Relaxed structures: Pm-3m BaZrO3(100) on F-43m AlAs(110)

4 cells of BaZrO3(100) on 3 of AlAs(110), with [011] along [001]; the film is strained by +1.3% and −4.5% in the plane and +1.1% along its normal. The learned potential PET-MAD placed the film on the substrate, for up to three pairs of terminations. DFT then relaxed up to 6 Å on each side of the interface, with the rest of the substrate held and the rest of the film rigid, and the same atoms of each slab alone.

The interface (27 Al, 27 As, 20 Ba, 60 O and 20 Zr atoms), relaxed in r2SCAN+rVV10:
154
Lattice="0 5.6672 0 -12.0219 0 0 0 0 51.2" pbc="T T F"
As -10.022 4.08 6.732
As -6.015 4.08 6.732
As -2.008 4.08 6.732
Al -8.018 5.238 7.412
Al -4.011 5.238 7.412
Al -0.003 5.238 7.412
Al -10.018 2.849 8.854
Al -6.01 2.849 8.854
Al -2.003 2.849 8.854
As -8.015 1.425 8.967
As -4.008 1.425 8.967
As -0.001 1.425 8.967
As -10.017 4.222 10.931
As -6.01 4.222 10.931
As -2.003 4.222 10.931
Al -12.02 5.653 10.971
Al -8.013 5.653 10.971
Al -4.006 5.653 10.971
As -8.015 1.417 12.953
As -4.007 1.417 12.953
As 0 1.417 12.953
Al -10.018 2.834 12.953
Al -6.011 2.834 12.953
Al -2.004 2.834 12.953
Al -8.015 0 14.957
Al -4.007 0 14.957
Al 0 0 14.957
As -10.018 4.25 14.957
As -6.011 4.25 14.957
As -2.004 4.25 14.957
As -8.015 1.417 16.961
As -4.007 1.417 16.961
As 0 1.417 16.961
Al -10.018 2.834 16.961
Al -6.011 2.834 16.961
Al -2.004 2.834 16.961
As -6.011 4.255 18.94
Al 0 5.665 18.93
Al -8.016 0.01 18.995
Al -4.006 0.01 18.995
As -10.02 4.249 18.959
As -2.002 4.249 18.959
As 0 1.449 20.937
Al -6.011 2.811 20.916
As -8.017 1.409 21.034
As -4.005 1.409 21.034
Al -9.971 2.849 20.975
Al -2.051 2.848 20.975
Al 0 5.182 22.359
As -6.011 4.238 22.813
Al -7.966 0.003 23.082
Al -4.055 0.003 23.082
As -9.959 4.139 23.068
As -2.063 4.139 23.068
O -7.721 0.706 24.714
O -4.3 0.706 24.714
Zr -6.01 4.861 25.427
Zr -9.132 2.228 25.51
Zr -2.889 2.228 25.51
O -10.536 0.763 25.606
O -1.484 0.764 25.605
Zr 0.001 4.989 25.582
O -7.512 3.588 25.772
O -4.509 3.588 25.772
O -10.547 3.567 25.999
O -1.474 3.567 25.998
O -8.854 1.983 27.543
O -3.166 1.983 27.543
O -6.011 5.291 27.483
Ba 0.001 2.149 27.625
Ba -6.01 2.246 27.626
Ba -9.034 5.001 27.597
Ba -2.985 5.001 27.597
O 0 5.14 27.639
O -7.493 3.601 29.624
O -4.519 3.611 29.623
Zr -9.006 2.166 29.693
Zr -3.015 2.166 29.693
O -10.495 3.598 29.652
O -1.518 3.59 29.653
Zr -6.011 5.049 29.693
Zr 0.001 5.016 29.699
O -10.508 0.766 29.76
O -7.508 0.766 29.8
O -4.524 0.777 29.8
O -1.522 0.757 29.76
O -9.016 2.184 31.803
Ba -6.011 2.184 31.803
O -3.005 2.184 31.803
Ba 0 2.184 31.803
Ba -9.016 5.017 31.803
O -6.011 5.017 31.803
Ba -3.005 5.017 31.803
O 0 5.017 31.803
O -10.519 0.767 33.923
O -7.513 0.767 33.923
O -4.508 0.767 33.923
O -1.502 0.767 33.923
Zr -9.016 2.184 33.923
Zr -3.005 2.184 33.923
O -10.519 3.6 33.923
O -7.513 3.6 33.923
O -4.508 3.6 33.923
O -1.502 3.6 33.923
Zr -6.011 5.017 33.923
Zr 0 5.017 33.923
O -9.016 2.184 36.043
Ba -6.011 2.184 36.043
O -3.005 2.184 36.043
Ba 0 2.184 36.043
Ba -9.016 5.017 36.043
O -6.011 5.017 36.043
Ba -3.005 5.017 36.043
O 0 5.017 36.043
O -10.519 0.767 38.163
O -7.513 0.767 38.163
O -4.508 0.767 38.163
O -1.502 0.767 38.163
Zr -9.016 2.184 38.163
Zr -3.005 2.184 38.163
O -10.519 3.6 38.163
O -7.513 3.6 38.163
O -4.508 3.6 38.163
O -1.502 3.6 38.163
Zr -6.011 5.017 38.163
Zr 0 5.017 38.163
Ba -12.02 2.184 40.252
O -9.014 2.183 40.269
Ba -6.009 2.184 40.252
O -3.004 2.183 40.269
O -12.02 5.017 40.269
Ba -9.015 5.018 40.252
O -6.009 5.017 40.269
Ba -3.004 5.018 40.252
O -10.518 0.763 42.413
O -7.518 0.761 42.411
O -4.508 0.763 42.413
O -1.507 0.761 42.411
Zr -9.015 2.183 42.435
Zr -3.004 2.183 42.435
O -10.523 3.595 42.411
O -7.513 3.596 42.413
O -4.512 3.595 42.411
O -1.502 3.596 42.413
Zr -12.02 5.016 42.435
Zr -6.009 5.016 42.435
Ba -12.012 2.187 44.376
Ba -6.001 2.187 44.376
Ba -9.007 5.02 44.376
Ba -2.996 5.02 44.376
O -9.02 2.177 44.496
O -3.01 2.177 44.496
O -6.015 5.011 44.496
O -0.004 5.011 44.496

The strained slab of Pm-3m BaZrO3(100) alone (20 Ba, 60 O and 20 Zr atoms), relaxed in r2SCAN+rVV10:
100
Lattice="0 5.6672 0 -12.0219 0 0 0 0 32" pbc="T T F"
O -7.53 0.745 6.517
O -1.517 0.749 6.518
O -10.532 0.784 6.513
O -4.522 0.784 6.512
O -10.497 3.619 6.522
O -7.488 3.578 6.51
O -4.486 3.619 6.521
O -1.479 3.581 6.513
Zr -9.015 2.186 6.554
Zr -3.005 2.185 6.554
Zr -6.01 5.019 6.554
Zr 0.001 5.02 6.554
Ba -12.02 2.188 8.488
Ba -6.008 2.187 8.489
Ba -9.012 5.022 8.488
Ba -3.003 5.021 8.488
O -9.011 2.184 8.562
O -3.002 2.183 8.562
O -12.019 5.02 8.562
O -6.009 5.018 8.562
O -10.375 0.623 10.686
O -4.365 0.624 10.685
O -7.374 0.912 10.691
O -1.363 0.912 10.69
Zr -9.017 2.186 10.698
Zr -3.006 2.186 10.698
O -10.661 3.457 10.687
O -4.649 3.458 10.687
O -7.652 3.745 10.688
O -1.641 3.745 10.686
Zr -6.012 5.02 10.698
Zr 0 5.021 10.698
O -9.016 2.187 12.797
Ba -6.01 2.187 12.797
O -3.005 2.187 12.797
Ba 0.001 2.187 12.797
Ba -9.016 5.021 12.797
O -6.01 5.021 12.797
Ba -3.005 5.021 12.797
O 0.001 5.021 12.797
O -10.518 0.77 14.917
O -7.513 0.77 14.917
O -4.507 0.77 14.917
O -1.502 0.77 14.917
Zr -9.016 2.187 14.917
Zr -3.005 2.187 14.917
O -10.518 3.604 14.917
O -7.513 3.604 14.917
O -4.507 3.604 14.917
O -1.502 3.604 14.917
Zr -6.01 5.021 14.917
Zr 0.001 5.021 14.917
O -9.016 2.187 17.037
Ba -6.01 2.187 17.037
O -3.005 2.187 17.037
Ba 0.001 2.187 17.037
Ba -9.016 5.021 17.037
O -6.01 5.021 17.037
Ba -3.005 5.021 17.037
O 0.001 5.021 17.037
O -10.518 0.77 19.157
O -7.513 0.77 19.157
O -4.507 0.77 19.157
O -1.502 0.77 19.157
Zr -9.016 2.187 19.157
Zr -3.005 2.187 19.157
O -10.518 3.604 19.157
O -7.513 3.604 19.157
O -4.507 3.604 19.157
O -1.502 3.604 19.157
Zr -6.01 5.021 19.157
Zr 0.001 5.021 19.157
Ba -12.02 2.188 21.246
Ba -6.009 2.188 21.246
Ba -9.014 5.022 21.246
Ba -3.003 5.022 21.246
O -9.014 2.187 21.263
O -3.003 2.187 21.263
O -12.019 5.02 21.263
O -6.008 5.02 21.263
O -10.518 0.766 23.407
O -7.517 0.765 23.405
O -4.507 0.766 23.407
O -1.506 0.765 23.405
Zr -9.014 2.186 23.429
Zr -3.003 2.186 23.429
O -10.523 3.598 23.405
O -7.513 3.6 23.407
O -4.512 3.598 23.405
O -1.501 3.6 23.407
Zr -12.02 5.02 23.429
Zr -6.009 5.02 23.429
Ba -12.012 2.19 25.37
Ba -6.001 2.19 25.37
Ba -9.006 5.024 25.37
Ba -2.995 5.024 25.37
O -9.02 2.181 25.49
O -3.009 2.181 25.49
O -6.014 5.014 25.49
O -0.004 5.014 25.49

The interface (27 Al, 27 As, 20 Ba, 60 O and 20 Zr atoms), relaxed in r2SCAN+rVV10:
154
Lattice="0 5.6672 0 -12.0219 0 0 0 0 51.84" pbc="T T F"
As -10.022 4.08 6.604
As -6.015 4.08 6.604
As -2.008 4.08 6.604
Al -8.018 5.238 7.284
Al -4.011 5.238 7.284
Al -0.003 5.238 7.284
Al -10.018 2.849 8.726
Al -6.01 2.849 8.726
Al -2.003 2.849 8.726
As -8.015 1.425 8.84
As -4.008 1.425 8.84
As -0.001 1.425 8.84
As -10.017 4.222 10.803
As -6.01 4.222 10.803
As -2.003 4.222 10.803
Al -12.02 5.653 10.843
Al -8.013 5.653 10.843
Al -4.006 5.653 10.843
As -8.015 1.417 12.826
As -4.007 1.417 12.826
As 0 1.417 12.826
Al -10.018 2.834 12.826
Al -6.011 2.834 12.826
Al -2.004 2.834 12.826
Al -8.015 0 14.829
Al -4.007 0 14.829
Al 0 0 14.829
As -10.018 4.25 14.829
As -6.011 4.25 14.829
As -2.004 4.25 14.829
As -8.015 1.417 16.833
As -4.007 1.417 16.833
As 0 1.417 16.833
Al -10.018 2.834 16.833
Al -6.011 2.834 16.833
Al -2.004 2.834 16.833
Al 0.001 5.648 18.808
Al -8.015 5.665 18.835
Al -4.006 5.662 18.83
As -10.013 4.226 18.859
As -6.012 4.232 18.859
As -2.006 4.225 18.857
As -12.019 1.426 20.804
As -4.004 1.433 20.849
As -8.017 1.431 20.861
Al -10.022 2.856 20.929
Al -6.012 2.857 20.922
Al -1.996 2.856 20.928
Al -12.02 5.233 22.326
Al -4.001 5.267 22.435
Al -8.024 5.277 22.472
As -10.035 4.086 23.067
As -6.01 4.071 23.057
As -1.988 4.094 23.062
O -11.766 2.408 26.223
Ba -8.881 2.487 26.248
O -8.764 5.397 26.195
O -2.868 5.376 26.217
O -5.727 2.392 26.253
Ba -2.882 2.481 26.268
Ba -11.869 5.294 26.279
Ba -5.836 5.316 26.326
O -1.516 3.676 28.247
O -1.073 0.825 28.311
O -10.084 1.296 28.329
Zr -11.825 2.469 28.267
Zr -5.816 2.473 28.292
O -7.531 3.675 28.257
O -10.536 4.127 28.258
O -4.519 4.113 28.323
Zr -8.817 5.323 28.273
Zr -2.815 5.318 28.286
O -7.09 0.834 28.36
O -4.081 1.287 28.375
O -11.822 2.491 30.434
O -8.818 5.294 30.432
O -2.781 5.298 30.441
Ba -8.803 2.479 30.466
O -5.82 2.494 30.452
Ba -2.793 2.484 30.471
Ba -11.811 5.312 30.468
Ba -5.8 5.315 30.482
O -10.311 1.063 32.556
O -7.305 1.063 32.556
O -4.3 1.063 32.556
O -1.294 1.063 32.556
Zr -11.814 2.48 32.556
Zr -5.803 2.48 32.556
O -10.311 3.897 32.556
O -7.305 3.897 32.556
O -4.3 3.897 32.556
O -1.294 3.897 32.556
Zr -8.808 5.313 32.556
Zr -2.797 5.313 32.556
O -11.814 2.48 34.676
Ba -8.808 2.48 34.676
O -5.803 2.48 34.676
Ba -2.797 2.48 34.676
Ba -11.814 5.313 34.676
O -8.808 5.313 34.676
Ba -5.803 5.313 34.676
O -2.797 5.313 34.676
O -10.311 1.063 36.795
O -7.305 1.063 36.795
O -4.3 1.063 36.795
O -1.294 1.063 36.795
Zr -11.814 2.48 36.795
Zr -5.803 2.48 36.795
O -10.311 3.897 36.795
O -7.305 3.897 36.795
O -4.3 3.897 36.795
O -1.294 3.897 36.795
Zr -8.808 5.313 36.795
Zr -2.797 5.313 36.795
O -11.814 2.48 38.915
Ba -8.808 2.48 38.915
O -5.803 2.48 38.915
Ba -2.797 2.48 38.915
Ba -11.814 5.313 38.915
O -8.808 5.313 38.915
Ba -5.803 5.313 38.915
O -2.797 5.313 38.915
O -10.311 1.063 41.018
O -7.303 1.061 41.022
O -4.3 1.063 41.018
O -1.292 1.061 41.022
Zr -11.816 2.479 41.012
Zr -5.805 2.479 41.012
O -10.309 3.894 41.022
O -7.305 3.896 41.018
O -4.298 3.894 41.022
O -1.294 3.896 41.018
Zr -8.811 5.313 41.012
Zr -2.8 5.313 41.012
O -11.81 2.478 43.147
O -5.8 2.478 43.147
O -8.805 5.312 43.147
O -2.794 5.312 43.147
Ba -8.81 2.48 43.21
Ba -2.799 2.48 43.21
Ba -11.815 5.314 43.21
Ba -5.805 5.314 43.21
O -10.308 1.062 45.182
O -7.301 1.059 45.193
O -4.297 1.062 45.182
O -1.29 1.059 45.193
Zr -11.816 2.478 45.152
Zr -5.805 2.478 45.152
O -10.306 3.892 45.193
O -7.302 3.895 45.182
O -4.295 3.892 45.193
O -1.291 3.895 45.182
Zr -8.811 5.311 45.152
Zr -2.8 5.311 45.152

The strained slab of Pm-3m BaZrO3(100) alone (20 Ba, 60 O and 20 Zr atoms), relaxed in r2SCAN+rVV10:
100
Lattice="0 5.6672 0 -12.0219 0 0 0 0 32" pbc="T T F"
O -11.714 2.481 6.516
O -5.706 2.481 6.516
O -8.9 5.317 6.516
O -2.89 5.317 6.516
Ba -8.854 2.469 6.583
Ba -2.845 2.47 6.583
Ba -11.764 5.303 6.583
Ba -5.755 5.303 6.584
O -7.077 0.828 8.562
O -1.065 0.827 8.561
O -10.083 1.291 8.631
O -4.072 1.29 8.63
Zr -11.812 2.475 8.573
Zr -5.801 2.475 8.574
O -7.529 3.662 8.561
O -1.519 3.661 8.559
O -10.535 4.125 8.629
O -4.523 4.124 8.629
Zr -8.806 5.309 8.574
Zr -2.795 5.309 8.573
O -11.832 2.478 10.73
O -5.821 2.478 10.73
O -8.787 5.311 10.73
O -2.775 5.311 10.73
Ba -8.806 2.482 10.771
Ba -2.794 2.483 10.771
Ba -11.812 5.316 10.771
Ba -5.801 5.316 10.771
O -10.309 1.064 12.851
O -7.304 1.064 12.851
O -4.299 1.064 12.851
O -1.293 1.064 12.851
Zr -11.812 2.481 12.851
Zr -5.801 2.481 12.851
O -10.309 3.898 12.851
O -7.304 3.898 12.851
O -4.299 3.898 12.851
O -1.293 3.898 12.851
Zr -8.807 5.315 12.851
Zr -2.796 5.315 12.851
O -11.812 2.481 14.971
Ba -8.807 2.481 14.971
O -5.801 2.481 14.971
Ba -2.796 2.481 14.971
Ba -11.812 5.315 14.971
O -8.807 5.315 14.971
Ba -5.801 5.315 14.971
O -2.796 5.315 14.971
O -10.309 1.064 17.091
O -7.304 1.064 17.091
O -4.299 1.064 17.091
O -1.293 1.064 17.091
Zr -11.812 2.481 17.091
Zr -5.801 2.481 17.091
O -10.309 3.898 17.091
O -7.304 3.898 17.091
O -4.299 3.898 17.091
O -1.293 3.898 17.091
Zr -8.807 5.315 17.091
Zr -2.796 5.315 17.091
O -11.812 2.481 19.211
Ba -8.807 2.481 19.211
O -5.801 2.481 19.211
Ba -2.796 2.481 19.211
Ba -11.812 5.315 19.211
O -8.807 5.315 19.211
Ba -5.801 5.315 19.211
O -2.796 5.315 19.211
O -10.309 1.064 21.314
O -7.302 1.062 21.317
O -4.298 1.064 21.314
O -1.291 1.062 21.317
Zr -11.815 2.481 21.308
Zr -5.804 2.481 21.308
O -10.307 3.896 21.317
O -7.304 3.898 21.314
O -4.296 3.896 21.317
O -1.293 3.898 21.314
Zr -8.809 5.314 21.308
Zr -2.798 5.314 21.308
O -11.809 2.48 23.442
O -5.798 2.48 23.442
O -8.804 5.313 23.442
O -2.793 5.313 23.442
Ba -8.809 2.482 23.506
Ba -2.798 2.482 23.506
Ba -11.814 5.315 23.506
Ba -5.803 5.315 23.506
Zr -11.815 2.479 25.448
Zr -5.804 2.479 25.448
Zr -8.809 5.313 25.448
Zr -2.798 5.313 25.448
O -10.306 1.063 25.478
O -7.299 1.06 25.489
O -4.295 1.063 25.478
O -1.288 1.06 25.489
O -10.305 3.894 25.489
O -7.301 3.897 25.478
O -4.294 3.894 25.489
O -1.29 3.897 25.478
